Relaxed structures: amorphous SiO2/HfO2 with an oxide layer of 75% Be and 25% Mo

Each slab has the added oxide between SiO2 below and HfO2 above. Learned potentials melted, quenched and relaxed it. DFT then relaxed only its middle, for up to 12 steps.

A slab (Be6Hf24Mo2O108Si24), relaxed in r2SCAN:
164
Lattice="10.5 0 0 0 10.5 0 0 0 28" pbc="T T F"
O 2.17 0.05 5.118
O 4.675 0.869 5.143
O 9.89 1.242 5.077
O 7.197 1.579 5.32
O 4.207 8.718 5.48
O 5.341 3.475 5.598
Si 3.661 10.243 5.748
Si 0.76 0.581 5.771
Si 5.706 1.906 5.863
O 4.379 6.017 5.857
O 2.787 3.875 5.96
Si 8.631 1.666 6.071
Si 4.265 4.461 6.312
Si 4.683 7.5 6.47
O 0.191 9.733 6.477
O 0.354 4.46 6.628
O 1.183 1.843 6.696
O 8.65 3.185 6.66
O 6.298 7.531 6.732
Si 1.56 3.396 6.907
O 8.454 5.859 7.034
O 8.646 0.603 7.313
Si 9.352 4.511 7.263
O 3.704 10.429 7.373
O 5.608 1.663 7.48
Si 7.62 7.162 7.619
O 8.622 8.437 7.616
Si 9.533 9.768 7.62
O 3.813 7.754 7.826
O 4.452 4.374 7.936
Si 4.726 0.668 8.403
O 2.054 3.38 8.452
O 9.582 4.357 8.859
Si 3.238 4.309 9.021
O 2.548 5.764 8.96
O 10.313 9.889 9.075
O 5.628 10.007 9.056
O 7.181 6.864 9.17
Si 3.388 7.096 9.211
O 3.893 1.479 9.51
O 8.79 2.215 9.991
O 4.713 6.866 10.082
O 2.335 7.927 10.097
Si 9.031 3.803 10.269
O 3.801 4.08 10.482
Si 6.248 7.119 10.477
Si 0.352 10.15 10.59
O 1.78 0.443 10.706
O 7.513 4.286 10.664
Si 5.852 10.005 10.663
O 6.951 0.629 10.934
Si 3.313 0.945 10.942
O 6.481 8.601 11.061
Si 8.387 1.261 11.202
O 4.407 10.291 11.335
O 9.637 0.301 11.427
O 0.547 8.828 11.525
O 9.904 4.004 11.587
Si 1.791 7.81 11.606
O 6.484 6.267 11.829
O 3.458 2.094 12.048
Si 3.949 3.651 12.041
Si 6.843 4.712 12.07
O 5.557 3.795 12.387
O 3.144 8.348 12.438
O 1.22 6.682 12.618
O 8.14 1.973 12.69
Be 9.325 3.847 12.991
O 3.066 4.478 13.026
O 7.961 4.79 13.312
O 6.408 10.473 13.554
Be 0.453 7.513 13.681
Be 2.426 5.436 13.965
O 9.447 7.547 13.985
O 3.13 10.442 14.1
Mo 7.536 1.011 14.198
O 9.907 3.211 14.239
Mo 3.134 8.668 14.214
O 9.047 10.317 14.317
O 3.226 6.676 14.5
O 1.313 8.509 14.641
Hf 7.814 6.236 14.895
O 7.343 8.312 14.946
Si 8.893 8.821 14.887
O 6.494 2.193 14.992
O 1.762 2.088 15.093
O 1.363 4.788 15.093
O 5.919 5.802 15.105
O 4.709 8.498 15.147
Be 2.431 0.776 15.236
Si 0.688 3.24 15.16
Be 4.58 6.705 15.283
O 7.474 0.276 16.393
O 9.201 5.926 16.371
O 9.48 8.618 16.382
O 2.438 10.297 16.46
O 4.988 0.284 16.83
O 0.163 3.332 16.794
O 7.325 3.79 16.844
O 4.356 6.665 16.837
Hf 6.172 9.078 16.805
O 4.726 3.585 16.907
Hf 0.668 5.467 16.958
O 6.971 7.092 17.007
O 1.55 7.219 17.019
O 10.454 0.511 17.125
Hf 6.125 2.008 17.066
Hf 0.868 9.167 17.1
Hf 5.94 5.312 17.302
Be 0.615 1.885 17.714
Hf 3.506 0.115 18.241
O 2.195 1.897 18.151
O 2.227 5.117 18.212
Hf 8.787 0.202 18.251
Hf 8.705 3.723 18.335
Hf 8.566 7.179 18.276
Hf 3.402 3.5 18.408
Hf 3.223 7.126 18.357
O 7.516 9.069 18.364
O 7.575 1.885 18.473
O 4.766 8.811 18.515
O 2.246 9.01 18.632
O 7.508 5.41 18.741
O 10.057 5.429 18.724
O 4.777 1.865 18.809
O 10.042 8.848 18.778
O 10.035 2.066 18.873
O 4.691 5.357 18.898
O 3.613 0.155 20.445
O 8.864 0.152 20.438
O 3.622 3.648 20.444
O 8.873 3.641 20.44
O 3.615 7.157 20.448
O 8.867 7.151 20.441
O 0.891 0.152 20.639
O 6.141 0.151 20.64
O 0.9 3.649 20.632
O 6.15 3.65 20.632
O 0.893 7.151 20.639
O 6.142 7.152 20.642
Hf 5.029 1.902 20.927
Hf 10.279 1.901 20.924
Hf 5.033 5.399 20.928
Hf 10.284 5.397 20.923
Hf 5.026 8.903 20.933
Hf 10.278 8.902 20.925
Hf 7.614 0.15 22.025
Hf 2.362 0.153 22.029
Hf 2.366 3.649 22.026
Hf 7.617 3.646 22.023
Hf 7.617 7.149 22.026
Hf 2.364 7.151 22.03
O 3.657 1.902 22.401
O 8.907 1.896 22.398
O 3.661 5.4 22.397
O 8.912 5.396 22.391
O 3.656 8.907 22.405
O 8.908 8.901 22.396
O 1.215 1.905 22.454
O 6.467 1.903 22.453
O 1.22 5.399 22.452
O 6.473 5.398 22.453
O 1.215 8.902 22.452
O 6.468 8.901 22.455

A slab (Be6Hf24Mo2O108Si24), relaxed in r2SCAN:
164
Lattice="10.5 0 0 0 10.5 0 0 0 29" pbc="T T F"
O 2.688 8.373 5.474
O 5.634 8.903 5.514
O 8.114 7.74 5.572
O 8.917 5.226 5.806
O 0.233 7.231 5.796
O 9.83 2.774 6.019
O 2.514 5.866 6.144
O 7.098 3.295 6.223
Si 9.237 6.753 6.234
Si 4.132 8.754 6.176
O 1.936 1.716 6.295
Si 1.753 7.309 6.322
Si 7.04 8.724 6.318
O 4.581 2.198 6.484
Si 8.638 3.799 6.52
O 4.945 4.82 6.465
O 7.721 10.191 6.537
Si 0.407 1.832 6.846
O 3.812 10.216 6.784
O 10.269 0.332 6.891
Si 5.612 3.394 6.888
Si 3.354 1.25 6.995
Si 3.883 5.871 7.039
O 4.424 7.41 7.064
Si 8.854 0.055 7.65
O 6.888 8.104 7.84
O 9.16 6.843 7.857
O 1.863 7.658 7.941
O 8.757 3.938 8.147
O 0.353 2.418 8.384
O 8.46 1.379 8.5
O 5.71 3.415 8.492
O 3.043 1.366 8.564
O 3.432 5.638 8.594
Si 8.254 7.881 8.712
O 9.001 9.326 8.694
Si 9.342 2.672 8.978
Si 2.546 6.866 9.219
O 3.766 7.759 9.934
Si 3.472 1.217 10.116
Si 5.347 3.376 10.058
O 8.067 7.358 10.208
O 4.849 0.365 10.295
O 1.466 6.677 10.408
O 3.938 2.729 10.491
O 9.227 3.035 10.534
O 5.248 4.873 10.676
O 6.626 2.665 10.764
O 2.269 0.638 11.028
O 6.922 9.493 11.191
Si 4.342 7.695 11.437
Si 7.945 3.229 11.513
Si 7.43 8.016 11.537
O 5.944 7.034 11.645
Si 5.57 10.32 11.66
O 7.585 4.805 11.875
Si 1.707 7.228 11.941
Si 6.064 5.346 11.97
O 1.542 8.827 12.083
O 4.577 9.097 12.101
O 3.277 6.838 12.296
Si 1.893 10.406 12.458
O 8.269 2.437 12.842
O 8.226 7.733 12.839
O 5.809 0.797 12.852
O 0.753 6.387 12.928
O 0.554 0.566 13.135
O 5.369 5.126 13.373
O 3.051 0.135 13.515
Be 8.673 7.37 14.232
Be 5.686 0.58 14.367
Si 8.321 2.492 14.454
O 9.248 5.92 14.62
Si 0.229 0.899 14.706
Be 3.168 0.93 14.78
O 9.915 2.324 14.803
O 2.405 5.262 14.839
Mo 0.754 5.992 14.781
O 7.354 1.323 15.073
O 7.652 3.797 15.064
Hf 4.614 5.585 15.149
O 5.927 9.702 15.141
O 4.564 1.496 15.2
Be 7.903 5.252 15.206
O 4.181 7.416 15.403
O 0.989 7.506 15.432
O 9.778 10.335 15.402
O 1.683 0.947 15.542
O 8.341 8.103 15.495
O 6.656 6.068 15.825
Hf 7.881 9.99 16.065
O 0.288 4.914 16.425
O 4.952 4.264 16.627
Be 7.516 7.315 16.583
Hf 4.9 8.769 16.622
Hf 5.71 2.266 16.697
Be 1.878 0.01 16.789
O 3.281 9.917 17.029
O 6.799 8.581 17.31
O 6.523 0.577 17.364
O 7.186 3.359 17.817
O 8.024 6.396 17.786
O 1.944 3.314 17.921
O 2.058 6.293 17.876
Mo 1.038 4.831 18.048
O 4.882 6.889 18.01
Hf 6.281 5.231 18.056
O 8.725 10.071 18.054
O 4.485 1.998 18.244
O 1.201 10.311 18.157
O 4.938 9.501 18.936
O 10.071 4.898 19.106
Hf 6.827 9.998 19.055
Hf 3.095 10.112 19.174
O 9.945 1.804 19.321
Hf 10.142 10.265 19.336
Hf 8.414 2.976 19.424
Hf 3.419 3.118 19.416
O 4.729 4.746 19.39
Hf 3.491 6.504 19.383
Hf 8.897 6.842 19.513
O 10.223 8.232 19.572
O 7.291 1.356 19.931
O 2.208 4.871 19.903
O 7.519 4.93 19.888
O 2.567 8.309 19.863
O 2.458 1.37 19.974
O 7.464 8.254 19.951
O 3.492 3.109 21.546
O 8.743 3.101 21.548
O 3.498 6.601 21.546
O 8.747 6.604 21.545
O 3.497 10.099 21.548
O 8.746 10.101 21.547
O 0.967 3.102 21.743
O 6.217 3.103 21.742
O 0.973 6.604 21.737
O 6.222 6.604 21.745
O 0.971 10.103 21.743
O 6.221 10.102 21.739
Hf 2.083 1.353 22.032
Hf 7.335 1.353 22.032
Hf 2.086 4.854 22.03
Hf 7.334 4.853 22.031
Hf 2.09 8.354 22.031
Hf 7.339 8.353 22.032
Hf 4.747 3.103 23.129
Hf 9.997 3.101 23.131
Hf 4.751 6.603 23.131
Hf 10.004 6.603 23.127
Hf 4.754 10.101 23.13
Hf 10.001 10.1 23.131
O 3.457 1.358 23.5
O 8.706 1.353 23.504
O 3.454 4.856 23.506
O 8.707 4.856 23.502
O 3.462 8.352 23.506
O 8.713 8.354 23.505
O 0.647 1.352 23.559
O 5.897 1.351 23.555
O 0.648 4.853 23.553
O 5.896 4.851 23.556
O 0.654 8.351 23.554
O 5.903 8.354 23.557

A slab (Be6Hf24Mo2O108Si24), relaxed in r2SCAN:
164
Lattice="10.5 0 0 0 10.5 0 0 0 28" pbc="T T F"
O 8.064 9.692 5.003
O 6.904 7.275 5.244
O 8.141 2.042 5.444
O 1.685 6.778 5.514
O 9.667 7.594 5.518
O 1.143 9.414 5.508
O 4.306 6.373 5.64
Si 8.178 8.204 5.708
O 1.596 1.596 5.821
O 2.412 4.269 5.882
Si 8.206 0.493 5.997
Si 0.683 7.931 6.041
O 10.346 3.455 6.196
Si 2.838 5.842 6.167
Si 5.647 7.048 6.296
Si 0.858 0.258 6.389
O 9.749 0.4 6.512
Si 1.409 3.101 6.454
Si 8.802 3.103 6.521
O 8.108 4.556 6.695
O 5.395 8.51 7.025
O 6.993 0.261 7.092
O 7.948 8.412 7.328
O 6.148 6.028 7.444
O 0.767 7.976 7.672
O 2.857 6.079 7.761
Si 6.639 9.309 7.761
O 8.52 2.298 7.917
O 1.36 10.481 7.912
O 1.627 2.932 8.041
Si 7.375 5.182 8.013
Si 0.899 9.18 8.763
O 6.852 3.969 8.947
O 8.383 6.002 8.964
O 6.093 9.708 9.24
Si 7.852 2.709 9.321
Si 2.526 5.994 9.378
Si 2.095 3.067 9.563
O 10.102 8.875 9.711
O 2.156 9.279 9.837
O 3.676 2.866 9.932
O 1.861 4.619 9.871
O 1.331 6.952 9.851
O 7.137 1.465 10.032
O 9.045 3.205 10.32
O 3.829 6.338 10.308
Si 6.157 0.26 10.498
O 1.194 2.068 10.459
Si 8.244 6.3 10.545
Si 0.172 7.673 10.691
O 7.531 7.711 10.688
O 4.855 1.003 11.122
O 9.7 6.529 11.184
Si 4.17 2.451 11.44
O 7.716 5.067 11.471
Si 2.156 9.176 11.458
O 6.624 9.843 11.742
Si 8.829 3.864 11.782
Si 4.088 6.87 11.838
O 2.159 0.135 12.033
Si 1.512 1.601 11.992
O 3.332 8.278 12.05
Si 6.841 8.275 12.048
O 0.789 8.425 11.963
O 5.601 7.266 12.133
O 5.152 3.446 12.289
O 2.833 2.483 12.387
O 10.083 4.278 12.648
O 7.88 2.841 12.676
O 0.138 1.59 12.825
Be 6.562 3.671 12.881
O 3.747 5.75 12.968
O 7.666 8.131 13.406
Be 4.735 4.557 13.621
Be 10.293 5.322 13.735
Hf 9.099 1.68 14.046
O 6.334 4.622 14.077
O 7.679 0.267 14.169
Be 2.923 5.594 14.337
O 1.217 5.746 14.306
O 9.065 6.003 14.45
Be 8.602 7.472 14.404
O 2.102 0.624 14.535
O 0.891 8.392 14.73
O 3.775 4.355 14.908
O 5.33 9.018 14.954
O 8.906 3.149 15.315
Si 1.347 6.952 15.412
Mo 6.962 9.542 15.369
O 10.071 0.545 15.482
O 2.973 6.901 15.526
Mo 1.24 10.059 15.494
Hf 7.772 4.712 15.569
O 8.621 8.452 15.637
O 2.62 9.517 16.524
O 6.731 0.279 16.573
O 6.392 3.686 16.712
Hf 4.395 4.233 16.785
O 0.555 6.69 16.809
Hf 4.35 8.053 16.891
O 6.513 8.22 16.959
O 0.975 2.122 17.101
O 5.096 6.101 17.121
O 8.131 5.945 17.169
O 0.372 9.616 17.315
Hf 9.755 1.073 17.606
Hf 9.296 8.009 17.634
O 4.292 2.384 17.715
O 4.671 9.81 17.765
O 2.784 4.564 17.995
O 8.552 9.908 18.053
Be 4.3 0.788 18.238
O 8.347 2.3 18.194
O 2.833 7.683 18.361
Hf 6.486 2.639 18.549
Hf 6.648 6.278 18.578
Hf 6.617 9.492 18.635
Hf 1.974 2.624 18.652
Hf 1.496 6.027 18.665
Hf 1.863 9.489 18.702
O 2.872 0.732 18.905
O 8.008 7.725 19.076
O 0.317 7.789 19.138
O 0.355 0.864 19.23
O 5.731 0.867 19.191
O 0.553 4.319 19.159
O 5.797 4.429 19.158
O 5.45 7.81 19.186
O 1.552 2.589 20.801
O 6.808 2.585 20.809
O 1.556 6.085 20.8
O 6.807 6.079 20.805
O 1.552 9.582 20.8
O 6.801 9.588 20.807
O 4.277 2.585 20.994
O 9.528 2.589 21.005
O 4.28 6.085 21.002
O 9.529 6.088 20.997
O 4.276 9.588 21.002
O 9.522 9.585 20.992
Hf 0.138 0.835 21.281
Hf 5.392 0.837 21.292
Hf 0.143 4.339 21.286
Hf 5.394 4.334 21.288
Hf 0.142 7.839 21.282
Hf 5.39 7.836 21.289
Hf 2.804 2.584 22.385
Hf 8.056 2.586 22.395
Hf 2.804 6.084 22.388
Hf 8.057 6.085 22.39
Hf 2.801 9.585 22.387
Hf 8.056 9.584 22.389
O 1.505 0.835 22.753
O 3.946 0.84 22.813
O 6.758 0.839 22.768
O 9.2 0.831 22.809
O 1.506 4.34 22.763
O 3.949 4.331 22.808
O 6.759 4.335 22.767
O 9.202 4.34 22.814
O 1.509 7.837 22.757
O 3.95 7.834 22.813
O 6.761 7.835 22.759
O 9.203 7.838 22.81

A slab (Be6Hf24Mo2O108Si24), relaxed in r2SCAN:
164
Lattice="10.5 0 0 0 10.5 0 0 0 29" pbc="T T F"
O 3.106 8.949 5.462
O 0.48 10.253 5.491
O 5.95 8.423 5.613
O 4.925 0.256 5.942
O 8.492 9.428 6.049
Si 4.584 9.181 6.139
O 8.967 1.576 6.191
Si 1.683 9.349 6.185
O 7.892 6.78 6.288
Si 9.61 0.079 6.369
Si 7.364 8.308 6.457
O 0.907 7.991 6.578
O 6.48 2.259 6.705
O 8.209 4.13 6.881
O 10.202 5.732 7
Si 5.309 1.259 7.146
Si 8.014 2.541 7.113
Si 8.597 5.654 7.232
O 3.987 2.076 7.515
O 2.145 10.183 7.497
Si 0.682 6.831 7.656
O 4.511 8.769 7.734
O 10.131 0.107 7.926
O 2.105 6.207 8.028
O 7.072 8.589 8.04
O 5.833 0.377 8.409
Si 1.116 0.447 8.49
O 1.533 2.036 8.475
O 8.243 2.182 8.685
Si 3.064 2.583 8.713
Si 5.747 9.278 8.679
O 3.358 4.165 8.78
O 8.265 6.064 8.781
O 0.012 7.313 9.061
Si 2.675 5.5 9.348
Si 9.125 6.926 9.896
O 1.133 0.099 10.016
O 3.566 1.88 10.127
O 5.485 8.749 10.133
Si 8.457 1.909 10.23
O 3.736 6.314 10.282
O 1.563 4.977 10.433
O 8.737 0.356 10.591
O 2.418 8.458 10.614
O 9.791 2.763 10.66
O 8.575 8.271 10.675
O 7.215 2.563 11.009
O 9.292 5.889 11.151
Si 1.567 9.661 11.224
Si 3.335 7.406 11.411
Si 9.082 9.578 11.529
Si 3.012 1.575 11.606
Be 5.291 9.125 11.554
O 1.679 2.474 11.73
O 0.16 9.243 11.851
Si 0.137 2.718 12.003
Si 1.818 4.994 12.034
O 5.689 10.498 11.979
O 2.606 0.086 12.058
O 2.063 6.621 12.307
Si 6.895 3.253 12.434
O 5.653 4.231 12.426
O 4.391 8.08 12.41
O 0.292 4.365 12.561
O 4.139 2.026 12.726
Si 9.269 5.314 12.653
Be 4.328 3.67 12.765
O 3.017 4.372 12.814
O 8.253 4.072 12.893
O 10.032 1.737 13.063
O 8.621 10.004 13.053
Si 5.394 0.898 13.235
O 6.569 2.01 13.46
Be 1.713 7.176 13.741
O 9.396 6.336 13.834
Si 9.533 0.496 14.024
O 2.048 8.576 14.012
O 4.88 0.007 14.457
O 1.412 6.071 14.75
O 0.233 10.386 14.798
Hf 3.937 8.777 14.942
O 8.562 1.349 15.068
O 3.91 6.688 15.239
Be 1.13 9.205 15.251
Be 2.788 5.655 15.378
O 9.551 4.162 15.555
O 6.709 3.71 15.665
Hf 10.249 6.274 15.831
Mo 8.284 2.991 15.858
O 2.756 1.565 16.034
O 2.894 4.327 16.081
O 10.43 8.24 16.141
O 2.544 9.284 16.213
Be 4.919 6.723 16.422
O 5.429 8.218 16.445
Mo 2.707 2.864 17.102
O 0.697 5.772 17.422
O 5.022 5.607 17.507
O 8.097 2.599 17.56
O 4.63 2.728 17.645
O 0.991 2.843 17.645
O 7.826 5.237 17.679
O 7.971 10.451 17.729
O 0.882 0.147 17.84
Hf 9.779 9.342 17.898
Hf 6.269 3.964 17.968
O 4.519 10.233 18.017
Hf 6.352 9.175 18.108
O 8.313 7.965 18.192
Hf 2.51 9.37 18.226
O 3.116 7.522 18.642
O 0.721 8.26 18.862
O 2.794 2.323 19.125
Hf 4.583 1.306 19.308
Hf 0.858 1.532 19.345
Hf 1.097 6.328 19.259
Hf 7.928 6.348 19.284
O 6.057 7.635 19.328
Hf 8.083 1.306 19.381
O 6.348 2.451 19.411
Hf 4.479 6.314 19.363
O 9.662 2.458 19.64
O 6.222 5.068 19.776
O 2.763 5.229 19.82
O 9.761 5.634 19.814
O 6.324 10.415 19.811
O 9.664 10.372 19.776
O 2.733 10.46 19.878
O 0.996 1.131 21.467
O 4.497 1.131 21.47
O 7.997 1.132 21.47
O 0.998 6.383 21.476
O 4.497 6.379 21.473
O 8 6.383 21.473
O 1 3.856 21.665
O 4.499 3.852 21.667
O 8 3.856 21.67
O 1 9.104 21.668
O 4.5 9.102 21.665
O 7.998 9.104 21.667
Hf 2.75 4.97 21.956
Hf 6.25 4.968 21.955
Hf 9.749 4.971 21.958
Hf 2.751 10.217 21.95
Hf 6.25 10.219 21.953
Hf 9.748 10.219 21.951
Hf 0.999 2.381 23.053
Hf 4.498 2.38 23.056
Hf 7.999 2.381 23.056
Hf 0.998 7.633 23.061
Hf 4.499 7.631 23.057
Hf 7.998 7.632 23.058
O 2.749 1.085 23.421
O 6.25 1.085 23.427
O 9.749 1.086 23.423
O 2.75 6.336 23.429
O 6.249 6.336 23.426
O 9.748 6.337 23.431
O 2.749 3.527 23.481
O 6.248 3.526 23.482
O 9.752 3.526 23.48
O 2.75 8.778 23.481
O 6.247 8.777 23.481
O 9.748 8.78 23.48

A slab (Be6Hf24Mo2O108Si24), relaxed in r2SCAN:
164
Lattice="10.5 0 0 0 10.5 0 0 0 28" pbc="T T F"
O 5.563 3.87 5.098
O 8.309 4.967 5.112
O 2.836 3.386 5.332
O 0.028 6.51 5.372
O 0.514 9.245 5.488
O 0.252 3.848 5.596
O 1.137 1.319 5.79
Si 7.028 4.199 5.8
Si 9.777 5.136 5.834
O 6.629 0.207 5.993
O 9.182 0.542 6.012
O 7.637 2.713 6.008
Si 4.324 3.213 5.974
O 4.456 1.588 6.103
Si 1.472 2.885 6.069
Si 0.607 7.782 6.202
O 4.326 9.26 6.152
Si 0.201 0.11 6.323
Si 5.103 0.162 6.545
Si 7.81 1.194 6.508
O 2.194 7.564 6.52
O 6.644 5.121 7.095
Si 3.623 8.075 7.091
O 4.559 6.758 7.304
O 4.365 4.037 7.397
O 9.522 5.233 7.421
O 10.154 7.907 7.525
O 1.792 2.909 7.66
Si 5.218 5.362 7.863
O 0.399 10.289 7.944
O 7.838 1.337 8.11
O 5.194 0.178 8.152
O 3.38 8.829 8.516
O 1.48 5.335 8.699
Si 8.644 5.244 8.821
Si 10.381 8.952 8.757
Si 1.709 3.747 9.053
O 7.684 6.586 9.066
O 7.908 3.779 9.163
O 5.195 5.387 9.418
Si 7.778 2.142 9.502
Si 5.735 10.365 9.646
O 0.705 7.849 9.678
Be 3.143 9.664 9.704
Si 0.718 6.246 9.837
O 6.601 8.948 9.81
O 9.342 9.621 9.822
O 0.48 3.099 9.883
O 9.749 5.577 9.967
O 6.482 1.281 10.136
O 2.846 3.807 10.262
Si 7.261 7.534 10.341
O 1.854 10.199 10.278
O 8.926 1.848 10.595
O 4.419 10.118 10.58
Si 5.416 5.34 10.98
Si 10.291 2.484 11.202
O 1.518 5.946 11.209
O 5.926 3.834 11.3
O 6.368 6.586 11.326
O 8.463 7.872 11.395
Si 9.204 9.3 11.426
Si 2.653 4.84 11.533
O 4.052 5.628 11.761
Si 1.361 10.347 11.767
O 0.682 1.335 11.938
Be 4.149 0.065 12.11
O 0.162 9.268 12.138
O 4.416 1.585 12.238
Si 5.589 2.612 12.314
O 9.877 3.607 12.317
O 8.302 10.301 12.334
O 7.031 2.067 12.768
O 2.623 9.965 12.785
O 2.3 4.276 12.997
O 5.203 9.681 13.11
Si 7.936 0.923 13.419
O 5.143 3.559 13.636
O 1.963 7.423 13.944
Be 2.711 8.799 13.889
Hf 9.468 4.146 14.126
O 10.357 6.006 14.085
O 9.149 1.719 14.152
Be 0.372 7.537 14.153
Hf 1.902 5.464 14.524
O 7.096 0.269 14.679
Mo 5.646 9.566 14.799
O 7.405 4.415 14.856
O 6.365 8.065 15.013
O 0.669 3.841 15.137
Mo 5.454 4.458 15.13
O 3.985 5.45 15.082
O 0.033 8.676 15.082
O 3.703 9.094 15.132
Be 9.244 1.579 15.656
O 9.142 2.976 16.317
O 5.39 3.168 16.32
O 1.727 5.648 16.645
O 9.415 0.439 16.651
O 6.127 5.563 16.697
O 5.317 10.347 16.695
Hf 0.268 9.389 16.821
O 2.031 0.229 16.923
O 9.129 5.318 17.044
Hf 7.533 4.036 17.078
Hf 0.371 4.06 17.183
Hf 3.515 9.293 17.181
O 2.227 3.244 17.551
O 1.825 8.23 17.603
O 9.764 8.165 17.93
O 4.118 7.507 18.018
O 7.272 2.286 18.101
Be 3.572 3.605 18.196
Hf 5.663 0.98 18.422
Hf 2.237 6.442 18.368
Hf 9.028 1.116 18.515
Hf 1.982 1.438 18.515
O 0.09 2.498 18.521
Hf 5.704 6.396 18.473
Hf 8.917 6.626 18.564
O 7.186 7.582 18.561
O 4.098 2.261 18.663
O 3.835 5.021 18.844
O 7.32 4.958 18.943
O 0.453 5.38 18.919
O 3.878 10.27 18.935
O 0.322 10.497 18.946
O 7.366 10.442 18.997
O 2.106 1.031 20.591
O 5.611 1.029 20.59
O 9.109 1.032 20.591
O 2.115 6.281 20.604
O 5.614 6.28 20.604
O 9.117 6.286 20.61
O 2.11 3.754 20.796
O 5.613 3.754 20.793
O 9.113 3.758 20.799
O 2.115 9.002 20.788
O 5.613 8.999 20.789
O 9.114 9.004 20.797
Hf 0.363 4.872 21.092
Hf 3.862 4.869 21.084
Hf 7.362 4.872 21.09
Hf 0.364 10.12 21.073
Hf 3.864 10.118 21.071
Hf 7.362 10.117 21.075
Hf 2.109 2.279 22.179
Hf 5.611 2.279 22.178
Hf 9.11 2.28 22.18
Hf 2.116 7.535 22.186
Hf 5.613 7.533 22.187
Hf 9.116 7.536 22.193
O 0.358 0.985 22.548
O 3.861 0.986 22.542
O 7.359 0.985 22.547
O 0.36 3.426 22.613
O 3.86 3.427 22.608
O 7.359 3.427 22.612
O 0.371 6.239 22.568
O 3.866 6.238 22.559
O 7.364 6.238 22.565
O 0.368 8.682 22.606
O 3.864 8.683 22.607
O 7.362 8.681 22.608

A slab (Be6Hf24Mo2O108Si24), relaxed in r2SCAN:
164
Lattice="10.5 0 0 0 10.5 0 0 0 28" pbc="T T F"
O 8.124 0.929 5.006
O 9.106 3.44 5.207
O 7.974 6.078 5.15
O 7.489 8.835 5.223
O 5.513 0.102 5.319
O 0.269 1.223 5.278
Si 9.298 1.867 5.644
Si 7.098 10.354 5.668
O 2.879 0.58 5.818
O 4.642 2.486 5.911
Si 8.251 4.642 5.929
O 5.643 7.14 5.943
Si 7.268 7.373 5.904
O 6.774 4.021 6.128
O 1.047 9.253 6.083
Si 1.318 0.357 6.199
Si 4.408 0.924 6.203
O 4.247 4.987 6.165
O 2.831 7.26 6.262
Si 5.257 3.793 6.597
Si 4.265 6.544 6.586
Si 1.547 7.996 6.989
O 7.22 0.104 7.28
O 9.171 1.807 7.264
O 9.016 5.047 7.318
O 0.276 7.023 7.272
O 8.074 7.434 7.337
O 1.049 0.831 7.736
O 4.71 0.629 7.793
Si 9.333 6.546 7.892
O 5.75 8.758 8.096
O 5.366 3.629 8.21
O 4.401 6.579 8.208
Si 6.03 10.327 8.333
Si 10.263 1.562 8.417
O 2.059 8.61 8.397
O 2.837 3.448 8.77
O 0.212 2.951 9.054
Si 5.13 7.702 9.181
Si 4.314 3.575 9.433
O 9.499 0.652 9.508
O 9.264 6.659 9.469
Si 1.482 3.672 9.653
O 6.787 0.094 9.752
O 1.068 5.213 9.914
Si 2.599 8.723 9.896
O 4.192 8.811 9.917
Si 8.31 0.013 10.419
O 4.82 2.347 10.377
O 5.953 7.007 10.375
O 3.978 4.682 10.62
O 2.333 7.322 10.603
O 8.772 8.961 10.665
O 2.137 9.967 10.842
Si 9.114 7.402 10.895
O 1.896 3.121 11.134
Si 1.315 6.248 11.145
O 0.023 7.048 11.638
O 8.211 0.796 11.799
Si 2.96 4.17 11.798
O 8.045 6.685 11.817
Si 6.429 6.654 11.937
Si 4.798 2.047 11.953
O 4.297 0.535 12.087
O 6.038 5.156 12.345
Si 2.944 10.134 12.252
O 2.107 5.426 12.354
O 6.208 2.432 12.7
O 3.756 3.12 12.799
O 3.404 8.633 12.761
Be 7.464 1.441 12.861
O 6.05 7.748 13.055
Be 6.335 4.035 13.259
O 2.025 0.18 13.435
O 1.074 7.701 14.341
O 7.663 1.122 14.383
Mo 2.723 7.989 14.375
O 7.483 4.206 14.469
Be 6.22 7.921 14.527
Be 3.964 2.957 14.569
O 4.3 1.355 14.658
O 5.042 4.061 14.766
O 3.459 6.577 14.916
O 0.434 1.552 15.096
Hf 2.273 0.896 15.292
O 6.3 6.523 15.382
Hf 5.961 0.832 15.533
O 6.312 9.215 15.466
O 3.168 9.3 15.642
Hf 9.212 0.994 15.695
O 2.8 2.91 15.673
Mo 6.416 4.807 15.755
O 9.719 9.7 16.207
O 6.211 2.554 16.622
O 7.552 0.521 17.068
O 8.999 2.626 17.1
O 7.682 5.058 17.128
O 1.883 0.204 17.238
O 4.908 0.064 17.321
O 4.779 4.92 17.297
O 1.721 5.323 17.273
Hf 2.997 3.859 17.399
Be 7.421 2.143 17.529
Hf 6.707 9.152 17.507
O 1.515 8.054 17.554
O 5.165 7.862 17.782
Hf 3.327 9.02 17.765
O 1.108 2.845 17.916
O 8.182 7.875 17.888
Hf 10.192 8.769 17.865
Si 10.049 3.106 18.254
O 3.46 2.215 18.715
Hf 8.386 6.006 18.752
Hf 4.818 6.138 18.888
Hf 1.582 6.394 18.873
Hf 1.571 1.112 18.982
Hf 5.224 1.19 18.998
O 9.84 4.533 19.026
O 7.062 2.138 19.104
O 10.178 7.058 19.069
O 3.242 7.477 19.203
O 0.004 10.024 19.314
O 9.873 1.996 19.419
O 3.165 4.905 19.401
O 6.425 9.978 19.395
O 3.183 10.22 19.405
O 6.625 5.364 19.472
Be 8.39 1.713 19.802
O 1.413 0.775 21.044
O 4.912 0.782 21.04
O 8.413 0.783 21.042
O 1.416 6.025 21.047
O 4.913 6.034 21.045
O 8.412 6.035 21.047
O 1.415 3.5 21.238
O 4.914 3.508 21.241
O 8.417 3.509 21.235
O 1.413 8.749 21.229
O 4.914 8.756 21.242
O 8.412 8.756 21.241
Hf 3.163 4.621 21.53
Hf 6.665 4.625 21.526
Hf 10.167 4.623 21.529
Hf 3.162 9.87 21.522
Hf 6.663 9.873 21.527
Hf 10.164 9.872 21.523
Hf 1.413 2.032 22.628
Hf 4.912 2.035 22.626
Hf 8.414 2.039 22.624
Hf 1.413 7.287 22.627
Hf 4.913 7.285 22.631
Hf 8.413 7.288 22.632
O 3.162 0.74 22.994
O 6.66 0.745 22.997
O 10.162 0.742 22.995
O 3.166 5.992 23.001
O 6.661 5.994 23
O 10.164 5.994 23
O 3.161 3.182 23.058
O 6.666 3.185 23.05
O 10.164 3.184 23.055
O 3.158 8.434 23.053
O 6.664 8.436 23.059
O 10.167 8.437 23.051
